Relaxed surfaces of AuAlZn2Te4 (I-42m)

Miller indices refer to the conventional cell with roughly a = 6.2 Å, c = 12.1 Å. A slab's termination, or an adsorbate's site, needn't be the most stable one. Unless it was free, the lattice is the bulk crystal's, which may come from another functional.

A (102) slab (5 Al, 5 Au, 20 Te and 10 Zn atoms), relaxed in r2SCAN+rVV10:
40
Lattice="6.1596 0 0 0 17.307 0 0 0 23.0132" pbc="T T F"
Te 1.312 6.413 6.607
Te 1.636 2.268 6.956
Te 1.639 14.806 6.974
Te 1.583 10.546 7.322
Au 0.641 17.202 7.557
Zn 0.29 4.288 7.752
Zn 0.392 12.78 7.97
Al 0.551 8.31 8.175
Zn 3.001 2.132 9.142
Au 2.227 6.572 9.148
Te 4.502 17.259 9.094
Al 2.964 15.131 9.177
Te 4.39 4.412 9.356
Te 4.465 12.938 9.425
Zn 3.112 10.701 9.454
Te 4.525 8.468 9.56
Zn 5.972 17.259 11.237
Te 1.343 2.144 11.327
Te 1.543 15.224 11.403
Al 5.897 4.269 11.507
Au 0.124 12.923 11.507
Te 1.543 10.621 11.611
Te 1.343 6.394 11.686
Zn 5.972 8.586 11.776
Te 4.525 0.07 13.453
Te 4.465 12.907 13.588
Zn 3.112 15.144 13.559
Te 4.39 4.126 13.657
Al 2.964 10.714 13.836
Au 2.227 1.966 13.865
Zn 3.001 6.406 13.871
Te 4.502 8.586 13.919
Al 0.551 0.228 14.839
Zn 0.392 13.065 15.043
Zn 0.29 4.25 15.261
Au 0.641 8.643 15.457
Te 1.583 15.3 15.692
Te 1.639 11.039 16.039
Te 1.636 6.27 16.057
Te 1.312 2.125 16.406

A (110) slab (3 Al, 3 Au, 12 Te and 6 Zn atoms), relaxed in r2SCAN+rVV10 with the first 8 atoms held:
24
Lattice="7.4775 0 0 -2.4035 7.0807 0 0 0 25.2082" pbc="T T F"
Au 0 0 11.485
Te 2.562 0.916 11.485
Al 2.537 3.54 11.485
Te 5.03 4.36 11.485
Te 1.278 4.442 13.604
Zn 3.739 0 13.663
Te 6.219 0.902 13.723
Zn -1.202 3.54 13.663
Te 2.573 0.741 6.968
Te 5.199 4.406 6.968
Au 2.923 3.263 7.776
Al -2.024 6.809 7.791
Zn 3.671 0.046 9.243
Zn 6.21 3.589 9.243
Te 6.162 0.943 9.271
Te 1.226 4.48 9.437
Te 2.502 0.945 15.799
Te 4.983 4.407 15.799
Al -2.335 7.032 15.833
Au 1.987 3.935 16.136
Zn -0.664 3.376 17.346
Zn 1.664 6.624 17.346
Te 6.336 0.818 17.972
Te 1.291 4.433 18.645

A (101) slab (6 Al, 6 Au, 24 Te and 12 Zn atoms), relaxed in r2SCAN+rVV10:
48
Lattice="6.1596 0 0 0 13.6275 0 0 0 30.7435" pbc="T T F"
Te 1.789 11.392 7.709
Te 4.613 4.979 7.809
Au 0.055 13.185 8.262
Te 1.663 7.44 9.106
Zn 0.427 9.693 9.163
Te 4.294 0.878 9.326
Zn 3.49 3.545 9.504
Al 6.067 5.627 9.786
Al 2.99 12.282 9.861
Te 1.132 3.351 10.462
Te 4.487 10.206 10.563
Zn 3.025 8.066 11.241
Zn 6.008 1.167 11.335
Te 4.703 6.196 11.98
Te 1.534 12.903 11.961
Au 3.083 4.038 12.157
Au 6.147 10.759 12.636
Te 4.572 1.986 13.376
Te 1.586 8.706 13.363
Zn 3.036 13.571 14.028
Zn 0.015 6.718 14.118
Te 1.58 4.646 14.591
Te 4.531 11.509 14.722
Al 0.013 2.669 15.353
Al 3.092 9.42 15.39
Te 1.451 0.58 16.021
Te 4.66 7.443 16.153
Zn 3.095 5.371 16.626
Zn 6.116 12.145 16.715
Te 4.666 3.383 17.381
Te 1.492 10.103 17.368
Au 3.067 1.33 18.107
Au 0.003 8.051 18.586
Te 1.623 5.893 18.764
Te 4.614 12.813 18.782
Zn 2.928 10.922 19.408
Zn 6.105 4.023 19.503
Te 1.408 1.883 20.18
Te 4.211 8.738 20.282
Al 6.07 13.435 20.882
Al 2.987 6.462 20.958
Zn 0.41 8.544 21.24
Te 1.214 11.211 21.418
Zn 3.507 2.395 21.58
Te 4.742 4.649 21.637
Au 3.135 12.531 22.482
Te 1.534 7.11 22.934
Te 4.869 0.697 23.034

A (001) slab (3 Al, 3 Au, 12 Te and 6 Zn atoms), relaxed in r2SCAN+rVV10:
24
Lattice="6.1596 0 0 0 6.1596 0 0 0 32.494" pbc="T T F"
Te 1.839 1.456 8.528
Te 4.321 4.703 8.528
Zn 0 3.08 8.654
Au 0 0 9.989
Al 3.08 3.08 10.201
Te 4.619 1.572 11.709
Te 1.541 4.588 11.709
Zn 3.08 0 13.185
Zn 0 3.08 13.226
Te 1.506 1.494 14.699
Te 4.654 4.665 14.699
Al 0 0 16.247
Au 3.08 3.08 16.247
Te 4.654 1.494 17.795
Te 1.506 4.665 17.795
Zn 3.08 0 19.309
Zn 0 3.08 19.268
Te 1.541 1.572 20.785
Te 4.619 4.588 20.785
Al 3.08 3.08 22.293
Au 0 0 22.505
Zn 0 3.08 23.84
Te 4.321 1.456 23.966
Te 1.839 4.703 23.966
